Relaxed structures from a DFT study of an O vacancy near the interface of amorphous SiO2 on amorphous InGaZnO4 (model 2)

They can include metastable forms and reference structures, such as a clean host or a free molecule. Learned potentials proposed many of the starting structures, and made any amorphous part.

A reaction's end (Ga20H2In20O149Si35Zn20, charge +2), relaxed in r2SCAN:
246
Lattice="11 0 0 0 11 0 0 0 26.7144" pbc="T T T"
O 4.733 3.099 -0.001
O 1.335 7.01 0.027
Zn 8.903 1.093 0.228
In 0.008 9.124 0.154
O 3.614 9.119 0.191
O 6.886 1.321 0.258
Zn 10.628 3.406 0.523
O 7.247 3.84 0.482
O 6.683 6.765 0.65
O 6.887 9.354 0.913
Zn 5.807 10.91 0.921
O 9.713 10.582 1.063
Ga 2.56 10.561 1.175
Zn 2.795 7.659 1.309
Zn 0.113 6.276 1.51
O 9.928 7.874 1.489
Zn 2.247 2.634 1.638
O 3.973 6.209 1.663
O 9.408 2.368 1.751
O 1.489 9.179 1.829
O 4.235 0.041 1.906
O 0.866 4.167 1.867
O 9.123 5.418 1.891
O 1.625 0.901 2.176
In 8.555 9.22 2.329
Zn 10.543 0.784 2.447
In 5.801 6.43 2.509
In 8.061 3.673 2.552
O 1.431 6.767 2.914
H 5.908 2.353 2.961
H 6.12 1.641 3.111
O 3.273 3.326 3.073
In 2.898 5.344 3.251
O 7.514 7.467 3.394
O 6.465 4.65 3.458
Ga 4.571 10.158 3.542
Ga 9.027 6.287 3.581
Ga 1.491 8.504 3.657
O 3.478 8.685 3.679
O 6.403 10.203 3.713
O 8.999 10.754 3.668
In 0.23 3.738 3.82
O 0.15 1.753 4.163
Zn 1.896 0.816 4.266
Zn 4.253 2.341 4.347
O 9.287 4.348 4.298
O 4.506 6.24 4.394
O 3.856 0.494 4.623
O 10.143 7.193 4.619
O 0.941 10.046 4.606
Ga 7.553 0.07 4.954
Zn 10.258 0.24 5.133
O 1.55 4.787 5.137
Zn 6.842 8.347 5.073
Ga 5.771 5.036 5.243
Ga 3.698 7.689 5.424
O 1.791 7.81 5.544
O 4.505 3.672 5.712
O 8.728 1.352 5.764
O 5.063 8.941 5.88
O 8.1 9.521 6.008
O 6.567 6.633 6.106
O 2.282 1.944 6.161
In 0.208 6.432 6.216
O 6.285 0.897 6.287
Ga 2.674 3.757 6.263
O 7.093 4.156 6.293
In 9.114 3.331 6.387
Ga 1.124 9.509 6.461
In 4.473 10.908 6.617
O 0.047 0.024 6.915
O 3.91 6.676 7.011
O 9.533 5.339 7.074
Zn 6.184 2.72 7.28
Ga 7.736 5.784 7.267
O 2.731 9.879 7.274
Ga 0.923 1.544 7.408
O 10.938 3.096 7.425
O 10.834 8.404 7.424
Zn 5.518 7.676 7.521
Ga 8.992 8.889 7.504
Zn 8.035 0.636 7.567
O 2.711 4.184 8.024
O 8.073 2.466 8.17
O 1.024 6.167 8.224
O 8.159 7.435 8.255
Ga 2.937 6.061 8.419
O 4.433 0.652 8.599
O 8.425 10.175 8.728
Zn 0.175 4.469 8.812
Zn 3.367 2.534 8.878
O 5.385 3.105 8.976
O 7.188 5.264 9.004
O 5.41 8.839 8.966
O 1.704 1.453 9.066
Ga 0.623 7.89 9.233
In 3.495 9.758 9.227
O 2.548 7.774 9.559
O 4.224 5.857 9.782
Ga 8.695 6.221 9.764
Ga 8.626 2.781 9.883
Ga 5.66 4.687 9.896
O 0.52 9.642 10.018
O 9.969 1.531 10.101
Zn 9.813 10.579 10.066
O 9.494 4.453 10.172
O 10.258 7.174 10.204
In 6.931 8.929 10.355
In 5.284 1.387 10.455
Ga 0.703 1.974 10.501
O 3.692 2.669 10.847
O 1.025 3.824 10.761
O 7.357 2.167 11.105
O 7.836 7.119 11.142
O 3.466 10.624 11.095
Ga 3.701 7.097 11.156
O 6.066 10.653 11.299
O 8.676 9.741 11.498
Ga 2.71 3.923 11.65
O 5.92 4.748 11.717
O 5.311 7.916 11.84
In 1.545 10.123 11.768
Zn 10.549 4.672 11.93
O 0.891 1.115 12.091
O 2.988 5.683 12.215
In 9.627 7.957 12.236
O 2.706 8.27 12.29
In 7.581 0.386 12.48
Zn 6.915 3.403 12.681
O 10.776 6.323 12.8
In 6.68 6.409 12.769
In 4.357 9.659 12.802
Zn 1.45 7.056 13.182
O 0.291 9.066 13.293
O 2.527 3.427 13.407
O 6.147 1.857 13.47
O 8.071 4.752 13.521
O 10.324 3.479 13.587
O 9.007 0.724 13.814
O 8.151 7.582 13.806
O 2.431 10.486 13.811
In 0.911 2.098 13.9
O 5.636 10.492 14.164
In 3.436 5.058 14.267
O 5.25 6.213 14.376
Si 1.123 9.847 14.495
Si 9.161 4.106 14.569
Si 5.596 1.007 14.753
O 0.161 0.068 14.995
O 2.146 6.496 15.056
Si 9.516 10.979 15.126
O 4.129 1.521 15.217
Si 8.154 8.102 15.342
O 8.948 9.494 15.298
O 8.288 3.016 15.392
O 4.007 8.228 15.585
O 1.617 2.461 15.734
O 9.84 5.013 15.747
Si 5.279 7.223 15.685
O 6.585 8.13 15.771
O 1.414 8.899 15.757
O 6.585 1.161 16.035
Si 2.506 7.751 16.042
Si 3.141 2.39 16.141
O 3.847 3.967 16.145
O 9.177 0.779 16.473
Si 7.981 1.857 16.472
O 8.865 7.238 16.486
O 5.066 6.204 16.925
Si 9.381 5.835 17.076
Si 4.638 4.725 17.41
O 2.545 7.471 17.614
O 3.159 1.914 17.669
O 5.913 3.862 17.798
O 8.205 5.077 17.888
O 7.994 2.423 17.976
O 10.535 6.155 18.163
O 0.741 0.753 18.435
Si 7.386 3.82 18.478
O 3.647 4.801 18.655
Si 2.022 1.734 18.8
Si 2.573 7.885 19.18
O 1.409 3.152 19.272
O 9.866 9.746 19.302
O 2.972 9.428 19.419
Si 10.855 0.025 19.597
Si 10.853 6.517 19.718
O 1.132 7.494 19.772
O 2.901 1.044 19.981
O 3.655 7.023 19.997
O 7.327 3.804 20.083
Si 3.799 5.432 20.149
O 9.922 1.1 20.399
O 0.122 5.113 20.505
O 9.704 7.391 20.473
Si 2.564 10.558 20.516
Si 9.31 8.953 20.649
Si 1.264 3.969 20.659
O 0.968 10.481 20.658
O 5.249 5.217 20.754
O 2.654 4.725 21.035
O 7.723 8.998 21.038
Si 6.523 4.444 21.329
Si 9.406 0.553 21.843
O 0.999 2.855 21.809
O 9.841 9.942 21.891
O 7.787 0.486 21.996
O 3.226 10.379 21.954
O 7.475 5.507 22.06
O 5.968 3.295 22.322
Si 7.274 9.95 22.298
O 5.686 9.797 22.408
O 10.052 1.498 22.985
Si 4.412 10.569 23.002
Si 0.479 2.24 23.192
O 4.86 1.092 23.274
O 9.688 4.938 23.353
Si 8.327 5.841 23.377
O 8.941 7.352 23.375
Si 5.334 2.586 23.599
O 7.876 9.643 23.795
O 1.391 1.177 24.044
O 3.981 3.313 24.198
O 0.517 3.449 24.271
O 0.978 6.004 24.343
Si 8.938 8.588 24.416
O 3.894 9.935 24.399
Si 10.822 4.875 24.471
O 7.487 5.523 24.697
O 6.444 2.65 24.797
O 3.208 7.373 24.93
O 10.341 9.139 24.933
Si 4.036 8.692 25.402
Si 2.096 6.327 25.467
O 5.623 8.341 25.455
Si 1.186 1.226 25.658
Si 3.473 3.467 25.714
O 8.224 7.988 25.804
O 2.802 4.914 25.935
O 10.223 4.908 26.019
O 10.739 1.747 26.194
O 2.344 2.346 26.266
O 1.538 10.792 26.317
Si 6.322 2.768 26.402
Si 6.784 8.153 26.53
In 8.276 5.628 26.561

A reaction's end (Ga20H2In20O149Si35Zn20, charge +2), relaxed in r2SCAN:
246
Lattice="11 0 0 0 11 0 0 0 26.7144" pbc="T T T"
In 8.373 5.671 0.029
O 6.954 1.386 0.136
In 0.016 9.015 0.063
O 3.557 8.983 0.148
Zn 8.968 1.114 0.192
O 7.228 3.875 0.529
Zn 10.714 3.491 0.621
O 6.719 6.815 0.722
Zn 5.861 0.017 0.773
O 6.82 9.384 0.88
Ga 2.633 10.457 1.06
O 9.737 10.56 1.087
Zn 2.649 7.511 1.233
O 9.784 7.82 1.329
Zn 2.518 2.614 1.644
O 3.944 6.174 1.658
O 9.453 2.325 1.778
O 1.446 9.203 1.814
O 4.311 10.974 1.769
O 1.046 4.039 1.98
Zn 10.891 0.841 2.084
O 1.822 0.879 2.07
O 9.083 5.27 2.054
In 8.481 9.155 2.244
Zn 10.741 6.518 2.319
In 5.707 6.59 2.541
In 7.829 3.39 2.585
O 1.516 6.839 2.927
O 3.604 3.308 3.01
H 8.796 0.534 3.082
In 2.865 5.23 3.212
H 6.471 2.279 3.289
O 7.462 7.606 3.408
Ga 4.609 10.251 3.464
Ga 1.615 8.618 3.63
O 6.755 5.061 3.651
O 3.518 8.781 3.71
O 8.871 10.759 3.662
In 0.069 3.699 3.771
Ga 8.494 5.947 3.775
O 6.391 10.198 3.849
O 0.225 1.682 4.004
Zn 1.986 0.893 4.171
Zn 4.86 2.364 4.164
O 9.121 3.999 4.359
O 4.447 6.298 4.394
O 10.075 6.664 4.369
O 3.869 0.622 4.454
O 0.897 10.081 4.624
Zn 10.28 0.339 5.029
O 1.526 4.68 5.065
Zn 6.725 8.456 5.065
Ga 7.371 0.129 5.221
Ga 5.706 5.152 5.343
Ga 3.671 7.735 5.439
O 1.741 7.827 5.523
O 4.52 3.714 5.589
O 8.727 1.302 5.809
O 6.018 1.153 6.041
O 4.963 9.036 5.992
O 8.083 9.522 6.021
Ga 2.744 3.687 6.143
In 0.198 6.385 6.135
O 6.573 6.723 6.147
O 2.361 1.849 6.208
In 9.037 3.36 6.399
O 7.021 4.222 6.416
In 4.233 0.111 6.51
Ga 1.022 9.517 6.457
O 10.927 0.108 6.95
O 3.921 6.686 7.001
O 9.503 5.379 7.076
Zn 6.282 2.606 7.34
Ga 7.689 5.809 7.343
O 2.594 9.968 7.277
Ga 0.971 1.566 7.417
O 10.909 3.073 7.397
O 10.768 8.379 7.369
Zn 5.49 7.764 7.529
Ga 8.918 8.872 7.54
Zn 9.034 0.724 7.746
O 2.744 4.155 7.915
O 8.146 2.41 8.185
O 1.022 6.146 8.17
O 8.105 7.442 8.347
Ga 2.941 6.014 8.378
O 4.425 0.636 8.556
Zn 0.125 4.477 8.764
O 8.538 10.176 8.776
Zn 3.393 2.57 8.865
O 5.438 3.058 9.005
O 1.729 1.468 9.072
O 7.21 5.231 9.084
O 5.377 8.768 9.078
Ga 0.631 7.854 9.211
In 3.492 9.753 9.176
O 2.556 7.75 9.521
O 4.193 5.788 9.781
Ga 8.709 6.196 9.818
Ga 8.621 2.768 9.921
Ga 5.657 4.647 9.932
O 9.986 1.483 10.008
O 0.551 9.61 10.007
O 9.523 4.423 10.188
O 10.28 7.148 10.209
Zn 9.837 10.498 10.211
In 5.266 1.334 10.434
In 6.928 8.876 10.417
Ga 0.705 1.971 10.491
O 3.71 2.675 10.834
O 1.042 3.813 10.763
O 7.377 2.142 11.14
Ga 3.72 7.083 11.13
O 3.489 10.625 11.062
O 7.87 7.084 11.208
O 6.07 10.632 11.321
Ga 2.73 3.926 11.648
O 8.661 9.701 11.577
O 5.9 4.731 11.754
In 1.577 10.114 11.752
Zn 10.591 4.654 11.945
O 5.332 7.882 11.865
O 0.858 1.094 12.076
O 3.001 5.686 12.226
In 9.643 7.92 12.293
O 2.733 8.272 12.261
In 7.549 0.366 12.54
Zn 6.917 3.385 12.695
O 10.818 6.303 12.815
In 6.69 6.378 12.814
In 4.38 9.654 12.785
Zn 1.495 7.047 13.178
O 0.313 9.057 13.283
O 2.547 3.415 13.402
O 6.14 1.859 13.505
O 8.086 4.732 13.521
O 10.34 3.465 13.599
O 9.013 0.735 13.826
O 2.44 10.49 13.792
In 0.93 2.083 13.892
O 8.167 7.55 13.853
O 5.659 10.488 14.166
In 3.449 5.044 14.281
O 5.261 6.2 14.409
Si 1.136 9.845 14.485
Si 9.175 4.097 14.578
Si 5.602 0.998 14.783
O 0.168 0.062 14.988
O 2.171 6.497 15.068
Si 9.524 10.988 15.137
O 4.13 1.486 15.251
O 8.94 9.507 15.299
O 8.299 3.017 15.412
Si 8.169 8.102 15.377
O 4.027 8.228 15.607
O 1.628 2.459 15.727
O 9.847 5.026 15.741
Si 5.29 7.213 15.717
O 1.435 8.902 15.746
O 6.601 8.114 15.811
O 6.599 1.157 16.058
Si 2.522 7.755 16.057
Si 3.145 2.38 16.158
O 3.868 3.949 16.156
O 9.191 0.787 16.488
Si 7.992 1.863 16.498
O 8.911 7.264 16.518
O 5.064 6.195 16.953
Si 9.396 5.837 17.081
Si 4.635 4.715 17.435
O 2.542 7.498 17.632
O 3.145 1.917 17.688
O 5.905 3.862 17.858
O 8.193 5.089 17.86
O 7.997 2.44 17.999
O 10.549 6.119 18.175
O 0.732 0.745 18.43
Si 7.396 3.843 18.502
O 3.614 4.798 18.654
Si 2.002 1.734 18.813
Si 2.56 7.89 19.207
O 1.38 3.149 19.28
O 9.853 9.736 19.278
O 2.973 9.426 19.475
Si 10.838 0.015 19.585
Si 10.843 6.51 19.73
O 1.111 7.503 19.78
O 2.876 1.047 19.996
O 3.629 7.008 20.017
O 7.385 3.883 20.109
Si 3.78 5.418 20.154
O 9.903 1.093 20.38
O 0.117 5.117 20.531
O 9.671 7.381 20.452
Si 2.539 10.568 20.549
Si 9.276 8.944 20.619
Si 1.248 3.96 20.674
O 5.246 5.209 20.724
O 0.941 10.476 20.659
O 2.648 4.698 21.046
O 7.683 9 20.981
Si 6.503 4.443 21.347
Si 9.376 0.541 21.818
O 0.971 2.841 21.814
O 7.755 0.489 21.94
O 9.8 9.927 21.864
O 3.167 10.437 22.008
O 5.914 3.224 22.232
O 7.352 5.482 22.218
Si 7.225 9.958 22.235
O 5.633 9.833 22.327
O 10.022 1.467 22.974
Si 4.393 10.583 23.019
Si 0.445 2.216 23.191
O 4.862 1.086 23.367
O 9.604 4.903 23.402
O 8.891 7.345 23.39
Si 8.269 5.838 23.491
Si 5.319 2.608 23.575
O 7.806 9.645 23.733
O 1.369 1.163 24.037
O 3.972 3.365 24.144
O 0.456 3.408 24.279
O 0.915 5.963 24.278
Si 8.884 8.621 24.384
O 3.922 9.91 24.411
Si 10.767 4.837 24.492
O 6.459 2.774 24.737
O 3.193 7.332 24.78
O 7.524 5.584 24.878
O 10.282 9.211 24.875
Si 2.039 6.351 25.373
O 5.59 8.245 25.437
Si 4.012 8.613 25.352
Si 1.232 1.227 25.656
Si 3.465 3.514 25.663
O 8.194 8.084 25.795
O 2.751 4.942 25.893
O 10.224 4.862 26.05
O 2.399 2.342 26.221
O 10.828 1.754 26.305
Si 6.344 2.856 26.346
O 1.56 10.763 26.264
Si 6.757 8.149 26.514
O 4.746 3.152 26.648
O 1.294 7.13 26.587

A reaction's end (Ga20H2In20O149Si35Zn20, charge +2), relaxed in r2SCAN:
246
Lattice="11 0 0 0 11 0 0 0 26.7144" pbc="T T T"
In 0.009 9.062 0.072
Zn 9.033 1.152 0.186
O 6.959 1.433 0.228
O 3.587 9.053 0.168
O 7.272 3.935 0.497
Zn 10.826 3.509 0.568
O 6.716 6.833 0.697
Zn 5.846 0.03 0.816
O 6.836 9.418 0.882
O 9.749 10.587 1.04
Ga 2.59 10.501 1.113
Zn 2.673 7.554 1.209
O 9.748 7.884 1.329
O 3.935 6.184 1.63
O 9.554 2.399 1.739
Zn 2.46 2.523 1.692
O 4.275 0.047 1.824
O 1.468 9.175 1.817
O 1.097 4.024 2.02
O 9.112 5.389 2.036
O 1.713 0.843 2.188
Zn 10.718 6.63 2.35
In 8.492 9.262 2.292
Zn 10.637 0.743 2.394
In 8.053 3.568 2.457
In 5.71 6.548 2.506
H 5.889 2.371 2.805
O 3.662 3.31 2.949
O 1.505 6.824 2.925
H 6.362 1.822 3.035
In 2.831 5.215 3.137
O 7.415 7.568 3.41
Ga 4.608 10.214 3.466
O 6.76 4.949 3.571
Ga 1.664 8.579 3.628
O 3.577 8.703 3.681
O 6.412 10.236 3.733
O 9.002 10.733 3.674
In 0.11 3.659 3.81
Ga 8.495 5.986 3.805
O 0.181 1.669 4.154
Zn 1.917 0.78 4.273
O 9.149 4.029 4.341
Zn 4.239 2.319 4.429
O 4.445 6.183 4.368
O 10.054 6.742 4.394
O 3.865 0.471 4.62
O 0.979 10.015 4.616
Ga 7.571 0.056 4.973
Zn 10.265 0.21 5.128
O 1.523 4.711 5.082
Zn 6.777 8.391 5.081
Ga 5.713 5.067 5.298
Ga 3.698 7.629 5.428
O 1.787 7.771 5.528
O 8.738 1.276 5.834
O 4.476 3.678 5.755
O 5.039 8.895 5.937
O 8.093 9.487 6.02
In 0.181 6.384 6.144
O 6.576 6.631 6.106
O 2.294 1.92 6.18
O 6.266 0.884 6.301
Ga 2.63 3.747 6.271
O 7.034 4.147 6.333
In 9.07 3.275 6.421
Ga 1.123 9.472 6.465
In 4.463 10.872 6.62
O 0.055 10.984 6.915
O 9.5 5.32 7.004
O 3.931 6.603 7.008
Zn 6.148 2.692 7.301
Ga 7.713 5.752 7.292
O 2.724 9.838 7.284
Ga 0.912 1.512 7.41
O 10.923 3.065 7.431
O 10.799 8.353 7.367
Zn 5.511 7.651 7.547
Ga 8.967 8.858 7.52
Zn 8.001 0.599 7.604
O 2.655 4.162 8.042
O 8.04 2.436 8.197
O 1.005 6.152 8.181
O 8.146 7.398 8.272
Ga 2.922 6.044 8.422
O 4.427 0.621 8.606
Zn 0.229 4.431 8.812
O 8.405 10.134 8.754
Zn 3.35 2.51 8.886
O 5.354 3.086 8.996
O 7.182 5.231 9.031
O 5.394 8.798 9.001
O 1.691 1.427 9.07
Ga 0.608 7.856 9.211
In 3.484 9.733 9.238
O 2.533 7.739 9.547
O 4.209 5.831 9.79
Ga 8.691 6.193 9.783
Ga 8.62 2.763 9.899
Ga 5.646 4.664 9.916
O 0.515 9.614 9.999
O 9.961 1.507 10.107
Zn 9.806 10.555 10.079
O 9.498 4.431 10.173
O 10.252 7.157 10.201
In 6.921 8.909 10.382
In 5.266 1.363 10.47
Ga 0.696 1.952 10.509
O 1.023 3.805 10.763
O 3.666 2.635 10.86
O 7.347 2.152 11.118
O 3.458 10.602 11.103
Ga 3.698 7.075 11.166
O 7.833 7.098 11.158
O 6.059 10.636 11.316
O 8.671 9.726 11.516
Ga 2.707 3.907 11.662
O 5.902 4.732 11.736
In 1.532 10.1 11.764
Zn 10.545 4.654 11.934
O 5.303 7.898 11.859
O 0.882 1.094 12.099
O 2.984 5.667 12.227
In 9.622 7.94 12.247
O 2.695 8.253 12.284
In 7.571 0.373 12.498
Zn 6.912 3.39 12.693
O 10.776 6.308 12.798
In 6.676 6.392 12.786
In 4.344 9.643 12.822
Zn 1.448 7.038 13.195
O 0.282 9.056 13.294
O 2.521 3.416 13.418
O 6.139 1.849 13.482
O 8.073 4.743 13.517
O 10.322 3.469 13.595
O 9.002 0.738 13.821
O 8.147 7.575 13.815
O 2.422 10.47 13.812
In 0.907 2.084 13.91
O 5.633 10.485 14.176
In 3.43 5.045 14.284
O 5.245 6.202 14.386
Si 1.112 9.838 14.497
Si 9.16 4.105 14.575
Si 5.592 1 14.768
O 0.151 0.062 14.997
O 2.143 6.488 15.073
Si 9.505 10.99 15.134
O 4.122 1.508 15.228
Si 8.148 8.107 15.348
O 8.922 9.51 15.295
O 8.282 3.027 15.407
O 4.001 8.225 15.579
O 1.617 2.457 15.742
O 9.841 5.025 15.74
Si 5.272 7.218 15.691
O 6.579 8.122 15.778
O 1.403 8.889 15.758
O 6.582 1.168 16.048
Si 2.503 7.751 16.053
Si 3.14 2.385 16.153
O 3.855 3.958 16.156
O 9.173 0.793 16.482
Si 7.975 1.87 16.491
O 8.877 7.255 16.487
O 5.055 6.204 16.932
Si 9.386 5.846 17.072
Si 4.632 4.727 17.427
O 2.552 7.5 17.628
O 3.159 1.915 17.681
O 5.907 3.877 17.841
O 8.2 5.091 17.871
O 7.986 2.441 17.994
O 10.539 6.157 18.16
O 0.736 0.762 18.428
Si 7.39 3.846 18.499
O 3.626 4.815 18.657
Si 2.012 1.746 18.805
Si 2.566 7.903 19.2
O 1.398 3.168 19.261
O 9.854 9.759 19.282
O 2.977 9.441 19.458
Si 10.845 0.033 19.587
Si 10.843 6.529 19.717
O 1.116 7.515 19.771
O 2.882 1.061 19.992
O 3.638 7.029 20.015
O 7.366 3.875 20.105
Si 3.787 5.438 20.155
O 9.918 1.112 20.389
O 0.118 5.128 20.505
O 9.678 7.402 20.45
Si 2.547 10.579 20.538
Si 9.285 8.966 20.624
Si 1.255 3.976 20.656
O 5.248 5.228 20.738
O 0.95 10.486 20.653
O 2.647 4.723 21.04
O 7.693 9.029 20.991
Si 6.51 4.46 21.349
Si 9.403 0.561 21.832
O 0.986 2.848 21.788
O 9.817 9.944 21.871
O 7.781 0.517 21.963
O 3.18 10.438 21.994
O 7.39 5.503 22.185
Si 7.239 9.988 22.247
O 5.929 3.265 22.269
O 5.648 9.868 22.341
O 10.066 1.481 22.985
Si 4.394 10.61 23.015
Si 0.487 2.241 23.184
O 4.845 1.121 23.347
O 9.648 4.934 23.376
O 8.91 7.367 23.377
Si 8.302 5.854 23.462
Si 5.324 2.628 23.597
O 7.819 9.663 23.744
O 1.425 1.2 24.035
O 3.989 3.391 24.185
O 0.521 3.459 24.243
O 0.949 6.013 24.265
Si 8.9 8.637 24.378
O 3.915 9.949 24.41
Si 10.811 4.875 24.467
O 6.466 2.745 24.764
O 7.558 5.582 24.847
O 3.222 7.368 24.817
O 10.297 9.219 24.872
Si 2.054 6.389 25.382
O 5.608 8.31 25.437
Si 4.026 8.668 25.37
Si 1.25 1.257 25.652
Si 3.481 3.547 25.703
O 8.203 8.079 25.786
O 2.745 4.968 25.912
O 10.267 4.897 26.03
O 10.83 1.816 26.215
O 2.418 2.363 26.261
O 1.565 10.805 26.291
Si 6.364 2.88 26.369
Si 6.767 8.188 26.519
O 1.297 7.165 26.588
O 4.773 3.206 26.682
In 8.431 5.78 26.691

A reaction's end (Ga20H2In20O149Si35Zn20, charge +2), relaxed in HSE06:
246
Lattice="11 0 0 0 11 0 0 0 26.7144" pbc="T T T"
O 6.88 1.17 0.004
Zn 8.9 0.927 0.068
O 3.603 9.075 0.124
O 7.165 3.674 0.426
Zn 10.47 3.335 0.592
O 6.764 6.753 0.659
Zn 5.806 10.85 0.799
O 9.745 10.391 0.874
O 6.853 9.267 0.959
Ga 2.598 10.554 1.087
Zn 2.829 7.623 1.282
O 10.009 7.641 1.252
Zn 2.168 2.763 1.595
Zn 0.221 6.201 1.625
O 9.301 2.13 1.666
O 4.072 6.246 1.718
O 1.497 9.224 1.79
O 4.281 10.991 1.844
O 0.723 4.206 1.887
O 8.908 5.093 1.93
O 1.637 0.943 2.023
In 8.703 8.972 2.097
Zn 10.657 0.722 2.178
In 7.79 3.29 2.533
In 5.851 6.619 2.535
O 3.336 3.414 2.909
O 1.619 6.871 2.902
H 6.313 2.316 3.166
In 3.013 5.388 3.348
H 8.45 0.068 3.386
O 7.645 7.582 3.388
O 9.274 10.57 3.457
Ga 8.609 5.843 3.626
Ga 1.643 8.644 3.609
Ga 4.664 10.344 3.575
O 6.78 5.084 3.656
O 3.543 8.884 3.748
Zn 4.705 2.505 3.914
In 0.067 3.953 3.873
O 6.489 10.376 3.929
Zn 1.955 0.953 4.054
O 0.274 1.903 4.112
O 9.021 3.823 4.271
O 10.274 6.152 4.327
O 4.556 6.446 4.431
O 3.856 0.754 4.455
O 0.943 10.149 4.592
Zn 10.284 0.462 4.993
Zn 6.822 8.442 5.019
O 1.638 4.769 5.124
Ga 5.784 5.207 5.322
O 4.515 3.826 5.381
Ga 7.198 0.105 5.54
O 1.746 7.891 5.494
Ga 3.713 7.869 5.464
O 8.651 1.245 5.771
O 5.039 9.147 5.95
In 0.283 6.418 6.134
O 8.062 9.509 6.082
Ga 2.837 3.758 6.164
O 6.62 6.757 6.175
O 5.951 1.151 6.334
O 2.474 1.928 6.349
In 8.976 3.348 6.311
Ga 1.03 9.582 6.424
O 6.998 4.244 6.469
In 4.076 0.315 6.574
O 10.971 0.194 6.91
O 3.912 6.858 7.044
O 9.507 5.374 7.081
O 10.875 3.117 7.279
O 10.789 8.425 7.347
O 2.606 9.974 7.276
Ga 0.978 1.663 7.417
Ga 7.699 5.824 7.384
Zn 6.321 2.657 7.489
Zn 5.544 7.888 7.498
Ga 8.943 8.888 7.585
Zn 9.134 0.78 7.753
O 2.908 4.255 7.909
O 8.212 2.453 8.185
O 1.024 6.173 8.162
Ga 2.966 6.097 8.399
O 8.141 7.449 8.369
Zn 10.856 4.604 8.575
O 4.32 0.674 8.656
O 8.607 10.24 8.749
Zn 3.354 2.658 8.942
O 1.664 1.609 9.095
O 5.448 3.075 9.126
O 7.191 5.277 9.125
O 5.404 8.816 9.105
Ga 0.625 7.887 9.227
In 3.505 9.748 9.191
O 2.537 7.776 9.543
O 4.204 5.852 9.826
Ga 8.627 2.797 9.944
Ga 8.684 6.255 9.861
Ga 5.649 4.694 9.994
O 0.552 9.637 10.034
O 9.977 1.512 10.062
O 9.521 4.467 10.167
O 10.263 7.2 10.222
Zn 9.831 10.513 10.23
In 5.18 1.327 10.495
In 6.846 8.886 10.542
Ga 0.679 2.021 10.56
O 3.686 2.702 10.904
O 1.028 3.808 10.945
O 3.484 10.594 11.098
O 7.406 2.19 11.181
Ga 3.707 7.088 11.191
O 7.848 7.112 11.262
O 6.063 10.685 11.374
O 8.629 9.719 11.582
Ga 2.708 3.925 11.752
O 5.897 4.772 11.813
In 1.567 10.129 11.777
O 5.313 7.908 11.927
Zn 10.585 4.689 11.977
O 0.865 1.102 12.126
O 3.004 5.692 12.287
In 9.617 7.964 12.328
O 2.709 8.275 12.289
In 7.579 0.435 12.52
Zn 6.893 3.4 12.734
O 10.775 6.348 12.828
In 4.334 9.663 12.847
In 6.692 6.39 12.88
Zn 1.465 7.055 13.206
O 0.298 9.082 13.3
O 6.155 1.839 13.53
O 2.576 3.431 13.507
O 10.322 3.467 13.631
O 8.066 4.733 13.586
O 2.429 10.483 13.819
O 8.991 0.684 13.87
In 0.927 2.115 13.928
O 8.145 7.58 13.893
O 5.589 10.481 14.219
In 3.458 5.081 14.333
O 5.262 6.23 14.462
Si 1.121 9.855 14.508
Si 9.163 4.084 14.618
Si 5.593 0.989 14.805
O 0.161 0.067 15.02
O 2.158 6.517 15.072
Si 9.523 10.964 15.18
O 4.142 1.535 15.266
O 8.302 2.993 15.445
Si 8.157 8.102 15.427
O 8.978 9.474 15.371
O 4.011 8.238 15.65
O 1.622 2.433 15.768
O 9.847 5.006 15.774
Si 5.284 7.241 15.769
O 1.421 8.908 15.764
O 6.591 8.142 15.862
O 6.596 1.129 16.075
Si 2.503 7.761 16.07
Si 3.144 2.401 16.176
O 3.839 3.982 16.189
O 9.183 0.764 16.524
Si 7.983 1.833 16.518
O 8.864 7.22 16.55
O 5.056 6.216 16.995
Si 9.398 5.814 17.109
Si 4.64 4.727 17.454
O 2.507 7.452 17.63
O 3.175 1.935 17.704
O 5.926 3.868 17.798
O 8.231 5.047 17.915
O 7.977 2.401 18.018
O 10.565 6.126 18.175
O 0.758 0.768 18.419
Si 7.386 3.811 18.497
O 3.661 4.79 18.702
Si 2.027 1.746 18.818
Si 2.553 7.885 19.188
O 9.872 9.75 19.233
O 1.416 3.162 19.289
O 2.951 9.431 19.386
Si 10.853 0.027 19.554
Si 10.852 6.513 19.727
O 1.121 7.498 19.794
O 2.893 1.037 19.994
O 3.635 7.034 20.008
O 7.31 3.829 20.094
Si 3.79 5.45 20.182
O 9.91 1.107 20.332
O 9.683 7.399 20.426
O 0.118 5.119 20.523
Si 2.544 10.546 20.495
Si 9.293 8.963 20.571
O 0.95 10.48 20.625
Si 1.261 3.977 20.674
O 5.245 5.273 20.782
O 7.705 9.011 20.937
O 2.644 4.738 21.06
Si 6.477 4.423 21.337
Si 9.372 0.56 21.764
O 0.982 2.856 21.805
O 9.808 9.954 21.808
O 7.754 0.494 21.887
O 3.201 10.316 21.924
O 5.846 3.217 22.199
O 7.411 5.412 22.166
Si 7.268 9.955 22.207
O 5.684 9.774 22.327
O 10.005 1.491 22.919
Si 4.404 10.507 22.949
O 4.815 1.03 23.248
Si 0.432 2.217 23.162
O 8.829 7.353 23.329
O 9.652 4.959 23.41
Si 8.279 5.832 23.442
Si 5.264 2.538 23.51
O 7.892 9.685 23.698
O 1.336 1.141 23.997
O 3.917 3.262 24.115
O 0.445 3.396 24.26
Si 8.918 8.605 24.342
O 3.919 9.849 24.339
O 0.977 5.922 24.373
Si 10.789 4.827 24.514
O 6.414 2.661 24.659
O 7.483 5.573 24.796
O 10.373 9.07 24.791
O 3.233 7.301 24.86
Si 2.136 6.262 25.439
O 5.622 8.272 25.45
Si 4.044 8.62 25.351
Si 1.162 1.196 25.612
Si 3.451 3.394 25.643
O 8.226 8.128 25.767
O 2.865 4.87 25.921
O 10.197 4.829 26.049
O 10.724 1.682 26.184
O 2.283 2.34 26.203
O 1.564 10.756 26.236
Si 6.291 2.644 26.265
Si 6.804 8.116 26.499
O 4.705 2.925 26.593
In 8.248 5.458 26.656
O 1.416 6.986 26.709
In 0.099 8.974 26.694
